Relaxed structures from a DFT study of interstitial H in amorphous Ga-Zn oxide (Ga:Zn = 1:2)

They can include metastable forms and reference structures, such as a clean host or a free molecule. Learned potentials proposed many of the starting structures, and made any amorphous part.

A periodic cell (Ga24HO84Zn48, charge +1), relaxed in HSE06:
157
Lattice="12.5613 0 0 0 12.5613 0 0 0 12.5613" pbc="T T T"
Zn 10.666 8.94 0.004
O 4.646 2.496 0.116
O 5.497 11.853 0.131
Zn 0.5 3.999 0.15
Ga 7.094 10.964 0.22
O 11.653 2.633 0.359
O 2.532 12.121 0.43
Zn 6.217 3.54 0.511
O 6.575 9.212 0.522
O 11.06 10.746 0.586
O 7.388 1.758 0.688
Ga 8.988 6.218 0.65
O 2.884 9.506 0.759
O 0.784 7.444 0.905
O 10.477 7.239 0.999
O 9.111 4.322 1.066
Zn 4.822 9.193 1.318
Zn 3.234 2.564 1.482
O 8.22 11.569 1.491
Zn 4.297 12.178 1.541
H 0.057 1.52 1.636
Zn 10.818 3.685 1.723
Zn 2.453 7.808 1.717
O 12.349 4.964 1.835
Zn 1.922 10.809 1.82
Zn 6.137 6.447 1.852
O 4.494 7.374 1.939
Ga 9.999 11.402 1.9
Ga 11.984 6.778 1.963
O 6.287 4.544 2.079
Ga 7.881 0.92 2.255
O 8.046 6.546 2.284
O 9.818 0.668 2.429
O 0.189 0.954 2.434
Ga 8.034 4.396 2.698
O 4.464 10.528 2.713
O 3.579 0.937 2.778
O 6.403 0.116 3.06
O 2.091 2.961 3.061
O 7.882 2.576 3.296
O 10.472 10.537 3.446
Ga 1.827 0.99 3.484
Ga 11.167 1.284 3.48
Zn 0.455 4.07 3.457
O 1.525 11.447 3.526
O 11.28 3.094 3.619
O 2.19 7.894 3.638
O 12.049 7.326 3.682
Ga 5.926 11.056 3.764
Zn 3.988 7.233 3.864
Zn 4.961 0.951 4.151
O 9.07 4.931 4.151
Zn 8.596 6.803 4.22
O 7.068 9.732 4.18
Zn 3.039 4.093 4.323
Zn 12.179 11.135 4.285
O 4.379 5.43 4.393
Zn 3.129 10.595 4.427
Zn 8.952 10.283 4.629
O 1.363 5.1 4.779
Ga 1.013 6.912 4.766
O 11.385 0.308 4.992
O 6.753 6.841 5.003
O 4.699 11.676 5.044
Ga 7.485 2.672 5.099
Zn 11.285 8.425 5.134
Zn 10.209 3.75 5.177
O 4.544 8.63 5.195
O 1.578 1.062 5.286
O 9.337 8.396 5.335
Ga 6.362 8.572 5.408
O 5.979 1.742 5.469
Ga 5.661 5.508 5.66
O 12.365 9.924 5.746
O 9.06 2.328 5.908
O 8.442 11.606 5.903
Zn 9.617 0.489 6.136
O 6.822 4.168 6.096
O 3.355 3.421 6.186
O 12.061 6.976 6.26
O 2.151 7.216 6.329
O 2.705 10.296 6.435
Zn 12.468 0.793 6.607
Ga 3.384 8.525 6.632
Ga 2.482 1.876 6.651
Zn 5.118 2.656 6.849
Zn 2.752 5.309 6.777
O 11.14 4.105 6.884
Zn 4.306 11.622 6.939
O 9.098 6.308 7.114
Ga 8.783 8.132 7.128
O 7.022 8.71 7.127
Ga 0.935 10.318 7.118
Ga 10.898 5.893 7.197
O 4.7 5.691 7.286
O 3.825 0.898 7.425
Zn 7.402 11.367 7.451
Zn 7.897 4.867 7.561
O 10.754 1.031 7.669
O 1.052 2.041 7.779
Zn 0.669 7.122 7.904
O 0.445 11.887 7.946
Zn 0.228 3.755 8.141
O 1.455 5.256 8.232
O 4.166 8.359 8.232
Zn 10.128 2.779 8.281
O 5.692 11.472 8.266
O 1.051 9.001 8.434
Zn 5.958 7.734 8.57
O 5.452 3.084 8.656
O 9.461 8.755 8.69
Zn 10.864 12.07 8.743
O 8.814 11.62 8.796
O 8.553 3.703 8.891
Ga 5.058 4.855 8.923
O 11.475 6.388 8.875
Zn 1.31 0.678 9.231
Zn 4.662 0.916 9.223
O 6.69 5.832 9.184
O 11.564 3.289 9.613
Zn 2.925 8.8 9.621
Zn 7.117 2.71 9.656
Zn 12.507 9.551 9.919
Zn 5.661 10.478 9.941
Zn 2.116 5.548 10.049
Zn 10.205 7.471 10.01
Ga 9.102 10.138 9.969
O 10.927 10.772 10.127
O 6.362 1.026 10.223
O 2.982 1.248 10.235
O 3.818 4.704 10.247
O 6.373 8.688 10.155
Zn 8.2 0.223 10.29
Zn 11.297 5.025 10.34
O 3.775 10.358 10.423
Ga 7.824 5.352 10.637
O 2.126 7.408 10.639
O 0.166 0.632 10.888
O 9.44 1.525 10.934
O 9.589 5.787 11.02
O 7.637 11.028 11.018
Zn 11.331 1.993 11.09
Zn 3.5 3.011 11.108
O 11.753 8.157 11.09
O 0.456 5.362 11.315
O 0.978 10.441 11.281
O 7.21 3.794 11.37
O 9.068 8.785 11.353
Ga 7.281 8.301 11.647
Ga 0.642 7.206 11.667
Zn 11.997 11.571 11.683
Ga 2.683 10.637 11.806
Zn 1.797 1.018 11.908
Zn 5.888 1.065 12.101
Zn 8.755 2.73 12.234
O 7.399 6.521 12.162
O 2.038 2.863 12.517

A periodic cell (Ga24HO84Zn48, charge +1), relaxed in r2SCAN:
157
Lattice="12.5613 0 0 0 12.5613 0 0 0 12.5613" pbc="T T T"
O 4.732 2.64 0.08
Zn 0.83 4.313 0.217
Ga 6.943 10.947 0.282
O 5.369 11.886 0.326
H 9.096 4.264 0.412
O 2.263 12.141 0.428
Zn 6.423 3.523 0.472
O 6.514 9.175 0.56
O 2.938 9.453 0.638
O 7.474 1.684 0.668
O 11.411 10.912 0.728
Ga 8.887 6.612 0.979
O 0.701 7.695 0.97
O 10.472 7.464 1.09
Zn 4.693 8.944 1.223
O 9.268 4.696 1.271
O 8.303 11.565 1.338
Zn 3.356 2.6 1.428
Zn 10.967 3.55 1.622
Zn 0.709 11.615 1.558
Zn 3.897 11.837 1.58
O 12.376 4.983 1.738
Ga 10.031 11.371 1.907
Ga 11.978 6.835 1.956
O 4.545 7.215 1.979
O 6.479 4.51 2.073
Zn 1.784 8.88 2.097
Zn 6.152 6.405 2.152
Ga 7.944 0.834 2.266
O 9.906 0.624 2.441
O 0.373 0.793 2.494
O 7.989 6.824 2.539
O 3.58 0.927 2.686
O 4.444 10.325 2.708
Ga 8.107 4.286 2.843
O 2.197 3.133 2.979
O 6.523 0.015 3.128
O 1.275 10.648 3.139
O 7.964 2.488 3.339
Ga 11.359 1.177 3.434
Ga 1.898 1.301 3.431
Zn 0.475 4.157 3.433
O 10.432 10.43 3.42
O 11.389 3.033 3.501
O 12.072 7.297 3.696
Ga 5.873 10.95 3.72
Zn 3.906 7.235 3.76
O 2.187 8.109 3.847
Zn 4.978 0.862 4.076
O 9.21 4.934 4.145
O 7.077 9.68 4.181
Zn 3.01 10.295 4.233
Zn 12.197 10.987 4.227
Zn 3.115 4.186 4.349
O 4.492 5.469 4.397
Zn 8.699 6.791 4.386
Zn 8.928 10.262 4.621
O 1.412 5.152 4.71
Ga 1.031 6.951 4.854
O 4.596 11.619 4.934
O 11.442 0.215 4.99
Zn 10.296 3.66 5.114
Zn 11.303 8.427 5.147
O 1.687 1.031 5.201
Ga 7.511 2.553 5.164
O 6.918 6.797 5.245
O 4.607 8.502 5.2
O 5.938 1.709 5.437
O 9.378 8.408 5.407
Ga 6.406 8.532 5.431
Ga 5.732 5.481 5.709
O 12.302 9.938 5.818
O 9.144 2.262 5.892
O 8.408 11.573 5.898
Zn 9.675 0.376 6.104
O 6.896 4.112 6.099
O 3.394 3.451 6.199
O 12.139 6.992 6.256
O 2.719 10.22 6.316
O 2.224 7.144 6.412
Zn 12.498 0.657 6.636
Ga 2.507 1.873 6.606
Ga 3.445 8.492 6.62
O 11.224 4.102 6.789
Zn 4.245 11.599 6.821
Zn 5.139 2.566 6.902
Zn 2.88 5.298 6.884
O 9.164 6.292 7.136
Ga 0.997 10.311 7.08
Ga 10.972 5.883 7.178
Ga 8.801 8.123 7.183
O 7.061 8.823 7.169
O 3.843 0.891 7.406
O 4.816 5.767 7.353
Zn 7.283 11.16 7.369
O 10.786 0.965 7.644
Zn 7.961 4.841 7.584
O 1.062 2.037 7.712
O 0.745 11.915 7.89
Zn 0.75 7.117 7.95
Zn 10.168 2.765 8.09
Zn 0.317 3.767 8.077
O 1.554 5.232 8.292
O 4.205 8.455 8.251
O 5.585 11.474 8.266
O 1.07 9.02 8.431
Zn 5.957 7.698 8.554
O 5.497 3.117 8.666
O 8.588 3.551 8.801
O 11.611 6.391 8.833
O 9.472 8.704 8.766
O 8.611 11.463 8.78
Ga 5.158 4.881 8.973
Zn 10.415 12.381 9.059
Zn 1.407 0.668 9.178
Zn 4.637 0.66 9.222
O 6.812 5.8 9.251
O 11.593 3.343 9.482
Zn 2.896 8.953 9.576
Zn 7.137 2.7 9.668
Zn 12.419 9.634 9.796
Zn 10.309 7.446 9.983
Ga 9.034 10.089 10.001
Zn 5.596 10.397 9.953
Zn 2.21 5.662 10.081
O 10.838 10.829 10.143
Zn 7.858 0.082 10.163
O 3.023 1.28 10.242
O 6.377 8.614 10.157
O 6.236 1.092 10.32
O 3.896 4.773 10.287
Zn 11.427 5.033 10.339
O 3.704 10.531 10.405
O 9.54 1.045 10.537
O 2.191 7.521 10.623
Ga 7.979 5.366 10.704
O 0.198 0.733 10.834
Zn 11.352 2.043 10.857
O 9.727 5.808 10.852
Zn 3.596 3.027 11.016
O 7.377 10.963 11.032
O 11.784 8.23 11.065
O 0.905 10.442 11.214
O 7.546 3.725 11.435
O 0.537 5.529 11.354
O 9.08 8.919 11.493
Zn 11.987 11.669 11.534
Ga 0.751 7.418 11.715
Ga 7.286 8.334 11.68
Ga 2.59 10.613 11.847
Zn 1.815 1.1 11.875
Zn 8.92 2.127 12.031
Zn 5.778 1.032 12.226
O 7.554 6.56 12.218
O 10.685 2.808 12.505
O 2.048 2.936 12.502
Zn 10.799 9.072 12.536

A periodic cell (Ga24HO84Zn48, charge +1), relaxed in HSE06:
157
Lattice="12.5613 0 0 0 12.5613 0 0 0 12.5613" pbc="T T T"
O 4.736 2.641 0.087
Zn 0.856 4.332 0.218
Ga 6.939 10.95 0.296
O 5.376 11.897 0.343
H 9.139 4.283 0.413
O 2.256 12.141 0.419
Zn 6.425 3.522 0.467
O 6.514 9.181 0.564
O 7.477 1.688 0.669
O 2.94 9.472 0.652
O 11.402 10.921 0.727
Ga 8.891 6.626 0.989
O 0.703 7.686 0.964
O 10.482 7.462 1.09
Zn 4.691 8.94 1.23
O 9.272 4.713 1.274
O 8.307 11.574 1.335
Zn 3.359 2.591 1.434
Zn 10.97 3.57 1.627
Zn 0.713 11.62 1.562
Zn 3.891 11.83 1.578
O 12.386 4.987 1.736
Ga 10.03 11.38 1.907
Ga 11.985 6.836 1.957
O 4.549 7.21 1.977
O 6.5 4.524 2.057
Zn 6.163 6.41 2.127
Zn 1.783 8.871 2.098
Ga 7.942 0.832 2.262
O 9.904 0.629 2.443
O 0.376 0.792 2.503
O 7.989 6.864 2.531
O 3.575 0.923 2.688
O 4.446 10.326 2.716
Ga 8.111 4.272 2.835
O 2.203 3.126 2.986
O 6.537 0 3.135
O 1.271 10.643 3.137
O 7.947 2.487 3.333
Ga 11.36 1.178 3.431
Ga 1.9 1.3 3.434
Zn 0.485 4.149 3.423
O 10.422 10.446 3.42
O 11.393 3.03 3.498
O 12.081 7.3 3.692
Ga 5.872 10.944 3.726
Zn 3.91 7.224 3.758
O 2.191 8.097 3.844
Zn 4.989 0.844 4.072
O 9.202 4.934 4.13
O 7.069 9.679 4.201
Zn 3.008 10.29 4.233
Zn 12.191 10.983 4.23
Zn 3.107 4.187 4.362
O 4.492 5.46 4.403
Zn 8.681 6.79 4.376
Zn 8.924 10.255 4.631
O 1.408 5.153 4.699
Ga 1.034 6.945 4.846
O 4.604 11.613 4.939
O 11.447 0.221 4.983
Zn 10.289 3.659 5.104
O 1.696 1.034 5.199
Ga 7.503 2.559 5.159
O 6.911 6.795 5.248
Zn 11.306 8.42 5.154
O 4.609 8.49 5.207
O 5.925 1.736 5.421
O 9.382 8.4 5.412
Ga 6.402 8.525 5.438
Ga 5.73 5.478 5.71
O 12.309 9.933 5.818
O 9.139 2.257 5.861
O 8.417 11.568 5.914
Zn 9.678 0.382 6.088
O 6.901 4.119 6.089
O 3.377 3.45 6.206
O 12.136 6.979 6.248
O 2.721 10.21 6.316
O 2.22 7.141 6.404
Zn 12.493 0.651 6.643
Ga 2.499 1.871 6.607
Ga 3.44 8.484 6.615
O 11.22 4.106 6.783
Zn 4.239 11.606 6.823
Zn 5.121 2.573 6.894
Zn 2.883 5.303 6.896
O 9.166 6.289 7.14
Ga 1.002 10.308 7.077
Ga 10.97 5.88 7.174
Ga 8.799 8.112 7.179
O 7.062 8.803 7.171
O 3.84 0.899 7.403
O 4.819 5.747 7.355
Zn 7.287 11.169 7.38
O 10.779 0.957 7.641
Zn 7.964 4.833 7.584
O 1.058 2.039 7.708
Zn 0.744 7.117 7.934
O 0.766 11.914 7.878
Zn 10.184 2.765 8.086
Zn 0.318 3.77 8.078
O 4.193 8.428 8.244
O 1.554 5.238 8.298
O 5.581 11.473 8.267
O 1.07 9.019 8.425
Zn 5.955 7.706 8.563
O 5.5 3.115 8.659
O 8.586 3.521 8.771
O 11.61 6.387 8.823
O 9.471 8.697 8.759
O 8.6 11.454 8.803
Ga 5.162 4.872 8.975
Zn 10.386 12.389 9.064
Zn 1.396 0.678 9.178
Zn 4.64 0.68 9.219
O 6.806 5.792 9.263
O 11.597 3.343 9.485
Zn 2.903 8.944 9.576
Zn 7.136 2.708 9.665
Zn 12.431 9.63 9.801
Zn 10.314 7.441 9.972
Ga 9.053 10.078 9.991
Zn 5.591 10.402 9.964
Zn 2.22 5.671 10.082
O 10.843 10.826 10.128
Zn 7.857 0.063 10.2
O 3.02 1.288 10.239
O 6.363 8.611 10.17
O 6.245 1.094 10.32
O 3.897 4.767 10.281
Zn 11.425 5.036 10.332
O 3.698 10.516 10.419
O 9.536 1.039 10.554
O 2.19 7.523 10.635
Ga 7.966 5.382 10.719
O 0.189 0.737 10.838
O 9.715 5.806 10.827
Zn 11.345 2.049 10.867
Zn 3.595 3.031 11.035
O 7.363 10.95 11.05
O 11.785 8.225 11.062
O 0.901 10.441 11.221
O 7.546 3.735 11.429
O 0.539 5.529 11.353
O 9.079 8.93 11.488
Zn 11.98 11.664 11.524
Ga 0.747 7.411 11.713
Ga 7.287 8.355 11.681
Zn 1.813 1.101 11.865
Ga 2.582 10.608 11.851
Zn 8.919 2.147 12.031
Zn 5.783 1.035 12.225
O 7.57 6.582 12.221
O 10.677 2.835 12.507
O 2.053 2.934 12.513
Zn 10.8 9.069 12.532

A periodic cell (Ga24HO84Zn48, charge -1), relaxed in r2SCAN:
157
Lattice="12.5613 0 0 0 12.5613 0 0 0 12.5613" pbc="T T T"
O 4.728 2.633 0.1
Zn 0.426 3.973 0.055
Ga 6.985 10.928 0.268
O 5.454 11.921 0.286
O 2.471 12.192 0.405
Zn 6.399 3.57 0.538
O 6.53 9.164 0.544
O 2.954 9.394 0.634
O 10.895 10.518 0.554
H 12.257 12.542 0.593
O 7.53 1.771 0.723
Ga 8.86 6.244 0.934
O 10.439 7.131 0.992
O 0.657 7.695 0.972
O 9.074 4.38 1.249
Zn 4.711 8.96 1.237
Zn 3.304 2.62 1.408
O 8.206 11.551 1.471
Zn 0.849 11.914 1.563
Zn 4.037 11.951 1.587
Zn 10.828 3.689 1.698
O 12.38 4.954 1.764
Ga 11.974 6.767 1.946
Ga 9.982 11.284 1.89
O 4.589 7.248 2.038
Zn 1.717 8.937 2.059
O 6.372 4.444 2.218
Zn 6.152 6.362 2.243
Ga 7.945 0.82 2.27
O 9.943 0.578 2.405
O 8.011 6.737 2.486
O 0.483 0.965 2.67
O 4.449 10.374 2.695
O 3.635 0.983 2.751
Ga 8.082 4.192 2.85
O 2.263 3.193 3.027
O 1.271 10.737 3.06
O 6.495 0.047 3.168
Ga 11.363 1.203 3.406
O 7.978 2.414 3.424
Zn 0.487 4.141 3.399
O 11.344 3.055 3.537
O 10.418 10.445 3.474
Ga 2.002 1.394 3.566
O 12.038 7.312 3.674
Ga 5.859 10.976 3.74
Zn 3.864 7.311 3.774
O 2.136 8.172 3.84
Zn 5.009 0.903 4.147
O 9.111 4.88 4.221
O 7.057 9.711 4.232
Zn 2.982 10.358 4.21
Zn 12.2 11.019 4.179
Zn 8.672 6.763 4.335
Zn 3.099 4.259 4.393
O 4.433 5.561 4.471
O 1.363 5.17 4.72
Zn 8.911 10.276 4.653
Ga 0.991 6.974 4.846
O 11.452 0.251 4.984
O 4.567 11.631 4.951
Zn 10.29 3.654 5.135
Zn 11.265 8.457 5.1
Ga 7.529 2.541 5.227
O 6.88 6.806 5.188
O 4.583 8.552 5.222
O 1.774 1.026 5.309
O 9.342 8.384 5.373
Ga 6.383 8.539 5.458
O 6 1.632 5.556
Ga 5.715 5.507 5.735
O 12.309 9.944 5.763
O 9.15 2.273 5.986
O 8.45 11.586 5.953
Zn 9.722 0.395 6.107
O 6.833 4.1 6.136
O 3.436 3.48 6.233
O 12.103 7.029 6.249
O 2.681 10.262 6.324
O 2.193 7.171 6.402
Zn 12.551 0.716 6.586
Ga 3.396 8.535 6.625
Ga 2.571 1.911 6.699
O 11.231 4.102 6.79
Zn 4.266 11.607 6.844
Zn 5.192 2.609 6.939
Zn 2.883 5.347 6.906
O 9.146 6.283 7.139
Ga 0.95 10.306 7.082
Ga 10.96 5.88 7.155
Ga 8.795 8.116 7.159
O 7.039 8.742 7.196
O 4.808 5.771 7.392
O 3.885 0.887 7.461
Zn 7.351 11.32 7.46
Zn 7.938 4.847 7.603
O 10.83 0.966 7.659
O 1.081 2.059 7.732
O 0.63 11.907 7.883
Zn 0.718 7.126 7.969
Zn 10.158 2.748 8.128
Zn 0.294 3.778 8.102
O 4.156 8.458 8.249
O 1.542 5.241 8.286
O 5.624 11.454 8.268
O 1.043 9.027 8.439
Zn 5.91 7.697 8.565
O 5.496 3.094 8.728
O 9.553 8.775 8.664
O 8.563 3.54 8.789
O 11.59 6.354 8.817
O 8.736 11.571 8.832
Zn 10.732 12.19 8.914
Ga 5.138 4.859 9.012
Zn 1.395 0.652 9.162
O 6.778 5.806 9.238
Zn 4.684 0.71 9.275
O 11.58 3.306 9.483
Zn 2.898 8.92 9.635
Zn 7.173 2.64 9.704
Zn 10.259 7.427 9.913
Zn 12.463 9.596 9.901
Ga 9.088 10.103 9.987
Zn 5.615 10.418 9.97
Zn 2.151 5.595 10.119
O 3.026 1.276 10.217
O 6.239 8.583 10.212
O 10.892 10.818 10.186
O 6.319 1.012 10.323
O 3.859 4.747 10.304
Zn 8.094 0.14 10.35
Zn 11.372 4.99 10.353
O 3.717 10.506 10.423
O 2.13 7.478 10.612
O 0.187 0.638 10.718
Ga 7.914 5.346 10.697
O 9.463 1.355 10.825
Zn 11.338 1.927 10.849
O 9.662 5.776 10.777
O 11.755 8.139 11.036
O 7.489 10.952 11.032
Zn 3.549 3.005 11.068
O 0.505 5.454 11.35
O 9.008 8.729 11.291
O 0.937 10.427 11.287
O 7.402 3.737 11.407
Ga 0.704 7.329 11.733
Ga 7.24 8.251 11.672
Zn 1.757 1.04 11.82
Zn 11.989 11.568 11.788
Ga 2.632 10.617 11.892
Zn 5.902 1.094 12.235
Zn 9.018 2.648 12.221
O 7.482 6.476 12.217
O 1.992 2.867 12.495
O 11.161 3.057 12.468
Zn 10.595 8.774 12.514

A periodic cell (Ga24HO84Zn48, charge -1), relaxed in HSE06:
157
Lattice="12.5613 0 0 0 12.5613 0 0 0 12.5613" pbc="T T T"
O 4.761 2.658 0.107
Zn 0.442 4.002 0.06
Ga 6.969 10.909 0.304
O 5.462 11.93 0.33
O 2.465 12.18 0.403
Zn 6.477 3.542 0.52
O 6.509 9.148 0.546
H 12.253 0.009 0.585
O 10.928 10.498 0.604
O 7.598 1.732 0.686
O 2.942 9.404 0.652
Ga 8.839 6.279 0.988
O 10.423 7.148 1.002
O 0.642 7.689 0.959
Zn 4.691 8.932 1.246
O 9.075 4.435 1.295
Zn 3.325 2.644 1.406
O 8.222 11.531 1.471
Zn 0.849 11.913 1.566
Zn 4.018 11.934 1.597
Zn 10.808 3.707 1.681
O 12.368 4.954 1.743
Ga 11.962 6.771 1.934
Ga 9.987 11.26 1.917
O 4.564 7.217 2.027
Zn 1.696 8.924 2.063
O 6.393 4.431 2.193
Zn 6.131 6.334 2.227
Ga 7.966 0.802 2.267
O 9.95 0.555 2.427
O 7.969 6.806 2.501
O 0.483 0.96 2.678
O 3.641 0.992 2.74
O 4.453 10.363 2.705
Ga 8.082 4.174 2.86
O 2.271 3.199 3.014
O 1.265 10.733 3.064
O 6.516 0.027 3.163
Ga 11.367 1.2 3.419
O 7.963 2.401 3.416
Zn 0.489 4.133 3.37
Ga 2.009 1.404 3.548
O 11.342 3.051 3.515
O 10.416 10.445 3.508
O 12.032 7.306 3.66
Ga 5.861 10.968 3.743
Zn 3.857 7.287 3.771
O 2.13 8.147 3.833
Zn 5.029 0.889 4.132
O 9.088 4.88 4.229
Zn 2.979 10.353 4.203
Zn 12.205 11.031 4.204
Zn 8.648 6.766 4.334
O 7.051 9.71 4.252
Zn 3.083 4.264 4.404
O 4.448 5.54 4.471
O 1.349 5.168 4.693
Zn 8.903 10.275 4.685
Ga 0.983 6.964 4.832
O 4.581 11.632 4.948
O 11.465 0.261 4.999
Zn 10.292 3.654 5.114
Zn 11.267 8.467 5.085
Ga 7.536 2.537 5.229
O 6.883 6.8 5.225
O 4.59 8.521 5.217
O 1.793 1.052 5.286
O 9.344 8.381 5.386
O 5.997 1.652 5.54
Ga 6.381 8.528 5.462
Ga 5.718 5.496 5.742
O 12.323 9.941 5.771
O 9.166 2.259 5.949
O 8.438 11.594 5.975
Zn 9.737 0.379 6.139
O 6.839 4.096 6.138
O 3.421 3.494 6.241
O 12.103 7.03 6.226
O 2.698 10.233 6.297
O 2.192 7.159 6.39
Zn 12.539 0.694 6.636
Ga 3.399 8.515 6.608
Ga 2.558 1.918 6.687
O 11.234 4.123 6.77
Zn 4.234 11.622 6.837
Zn 5.174 2.614 6.925
Zn 2.897 5.355 6.931
Ga 10.96 5.895 7.139
Ga 0.977 10.307 7.069
O 9.149 6.287 7.156
Ga 8.787 8.112 7.159
O 7.033 8.737 7.199
O 3.885 0.912 7.445
O 4.825 5.773 7.404
Zn 7.32 11.32 7.464
Zn 7.945 4.842 7.615
O 10.829 0.949 7.691
O 1.083 2.081 7.729
O 0.809 11.934 7.822
Zn 0.719 7.142 7.944
Zn 10.188 2.762 8.078
Zn 0.308 3.8 8.082
O 4.136 8.444 8.24
O 1.552 5.261 8.301
O 5.588 11.462 8.282
O 1.033 9.044 8.438
Zn 5.895 7.701 8.56
O 5.487 3.103 8.716
O 8.565 3.479 8.738
O 9.544 8.783 8.655
O 11.602 6.374 8.788
O 8.654 11.558 8.871
Ga 5.145 4.86 9.021
Zn 1.424 0.661 9.156
Zn 10.497 12.431 9.175
Zn 4.679 0.692 9.262
O 6.788 5.775 9.265
O 11.587 3.335 9.464
Zn 2.877 8.927 9.618
Zn 7.152 2.662 9.675
Zn 10.265 7.44 9.889
Zn 12.429 9.643 9.883
Ga 9.095 10.097 9.979
Zn 5.597 10.396 9.986
Zn 2.167 5.619 10.13
O 3.051 1.285 10.227
O 6.224 8.559 10.216
O 10.858 10.848 10.204
O 6.303 1.045 10.34
O 3.867 4.753 10.308
Zn 11.388 5.027 10.318
Zn 7.996 0.106 10.391
O 3.704 10.493 10.441
O 2.134 7.491 10.629
O 0.22 0.644 10.708
O 9.575 1.181 10.716
Ga 7.931 5.35 10.722
O 9.666 5.787 10.711
Zn 11.437 1.983 10.84
O 11.75 8.154 11.018
Zn 3.568 3.011 11.078
O 7.436 10.925 11.068
O 0.5 5.466 11.348
O 8.993 8.744 11.291
O 0.923 10.421 11.287
O 7.502 3.701 11.398
Ga 0.693 7.348 11.72
Ga 7.233 8.255 11.672
Zn 1.779 1.038 11.82
Zn 11.978 11.561 11.798
Ga 2.611 10.601 11.898
Zn 9.081 2.527 12.127
O 7.501 6.48 12.222
Zn 5.883 1.09 12.255
O 1.996 2.873 12.496
O 11.109 3.037 12.457
Zn 10.589 8.781 12.499

A periodic cell (Ga24HO84Zn48, charge -1), relaxed in r2SCAN:
157
Lattice="12.5613 0 0 0 12.5613 0 0 0 12.5613" pbc="T T T"
Zn 0.453 3.965 0.007
O 4.763 2.673 0.166
Ga 6.966 10.892 0.235
O 5.483 11.945 0.294
O 6.505 9.133 0.487
O 2.433 12.082 0.48
Zn 6.468 3.606 0.551
O 2.998 9.318 0.6
O 11.078 10.535 0.591
O 7.613 1.759 0.669
Ga 8.872 6.276 0.929
O 10.482 7.122 0.9
O 0.685 7.569 0.861
H 11.949 10.371 1.106
O 9.101 4.433 1.252
Zn 4.724 8.893 1.278
O 8.278 11.486 1.363
Zn 3.32 2.581 1.489
Zn 10.827 3.674 1.631
Zn 4.073 11.929 1.6
O 12.403 4.889 1.694
Ga 11.995 6.701 1.875
Zn 1.605 8.945 1.918
Zn 1.025 11.452 1.868
Ga 9.968 11.249 1.983
O 4.647 7.197 2.098
Ga 8.015 0.831 2.225
O 6.447 4.498 2.239
O 9.965 0.537 2.358
O 0.454 0.822 2.391
Zn 6.262 6.439 2.439
O 8.109 6.902 2.455
O 4.569 10.366 2.683
O 3.719 0.937 2.776
Ga 8.145 4.176 2.846
O 2.22 2.983 3.05
O 6.617 0.036 3.136
Ga 11.445 1.158 3.3
Zn 0.54 4.01 3.317
O 8.036 2.405 3.403
O 11.357 3.001 3.441
O 10.489 10.394 3.502
Ga 1.962 0.985 3.563
O 11.977 7.264 3.592
Zn 3.74 7.256 3.738
O 2.042 8.186 3.706
Ga 5.998 10.968 3.705
O 1.765 11.576 3.754
Zn 5.099 0.874 4.131
O 9.165 4.89 4.202
O 7.138 9.651 4.181
Zn 12.363 11.122 4.224
Zn 8.746 6.774 4.297
Zn 3.229 10.411 4.298
Zn 3.045 4.094 4.365
O 1.347 5.148 4.614
O 4.257 5.534 4.577
Ga 0.962 6.944 4.738
Zn 8.956 10.241 4.691
O 11.474 0.279 4.928
O 6.79 6.735 4.882
Zn 10.367 3.628 5.049
Zn 11.313 8.514 4.995
O 4.8 11.602 5.01
O 4.545 8.564 5.141
Ga 7.584 2.547 5.212
O 1.554 1.34 5.322
Ga 6.356 8.462 5.327
O 9.388 8.365 5.364
O 6.086 1.597 5.551
Ga 5.701 5.467 5.661
O 12.376 9.958 5.734
O 8.463 11.615 5.909
Zn 9.786 0.391 6.043
O 9.212 2.286 5.959
O 6.86 4.106 6.085
O 3.472 3.471 6.247
O 12.108 7.044 6.159
O 2.197 7.193 6.298
O 2.778 10.272 6.392
Zn 0.026 0.735 6.615
Ga 3.424 8.517 6.607
Ga 2.536 1.949 6.726
O 11.28 4.102 6.716
Zn 2.931 5.381 6.766
Zn 5.188 2.552 6.891
Zn 4.275 11.603 6.871
Ga 10.976 5.881 7.049
O 9.148 6.248 7.084
Ga 8.778 8.076 7.116
O 6.992 8.549 7.073
Ga 1.015 10.339 7.056
O 3.874 0.891 7.429
O 4.872 5.794 7.363
Zn 7.316 11.452 7.379
O 10.862 0.943 7.629
Zn 7.939 4.822 7.594
O 1.141 2.073 7.889
Zn 0.744 7.126 7.859
O 0.763 11.936 7.881
Zn 10.175 2.754 7.989
Zn 0.326 3.801 8.048
O 1.583 5.26 8.172
O 4.159 8.421 8.239
O 5.644 11.491 8.282
O 1.051 9.019 8.382
Zn 5.896 7.608 8.505
O 9.489 8.765 8.633
O 5.501 3.059 8.675
O 8.578 3.475 8.736
O 11.61 6.352 8.716
O 8.658 11.574 8.804
Ga 5.137 4.82 8.961
Zn 10.488 12.389 9.064
Zn 1.453 0.621 9.24
O 6.795 5.731 9.226
Zn 4.674 0.721 9.268
O 11.567 3.301 9.397
Zn 2.878 8.916 9.594
Zn 7.16 2.65 9.661
Zn 10.283 7.416 9.793
Zn 12.44 9.6 9.794
Ga 9.029 10.095 9.934
Zn 5.609 10.36 9.924
Zn 2.178 5.564 10.007
O 6.333 8.551 10.108
O 10.849 10.819 10.142
Zn 7.989 0.125 10.338
O 6.295 1.058 10.348
O 3.061 1.232 10.303
O 3.869 4.706 10.263
Zn 11.369 4.987 10.253
O 3.725 10.47 10.415
O 2.136 7.434 10.529
O 9.588 1.141 10.703
Ga 7.942 5.324 10.681
O 9.678 5.793 10.664
Zn 11.416 1.972 10.77
O 0.234 0.64 10.893
O 11.771 8.131 10.938
O 7.438 10.929 10.993
Zn 3.564 3.008 11.124
O 0.504 5.389 11.239
O 0.957 10.387 11.208
O 9.008 8.791 11.308
O 7.488 3.694 11.395
Ga 0.704 7.258 11.626
Ga 7.241 8.227 11.632
Zn 12.035 11.561 11.583
Ga 2.639 10.564 11.894
Zn 1.844 1.01 11.971
Zn 9.082 2.535 12.093
O 7.524 6.464 12.175
Zn 5.895 1.128 12.268
O 11.095 3.022 12.396
Zn 10.611 8.714 12.393
O 2.026 2.871 12.511
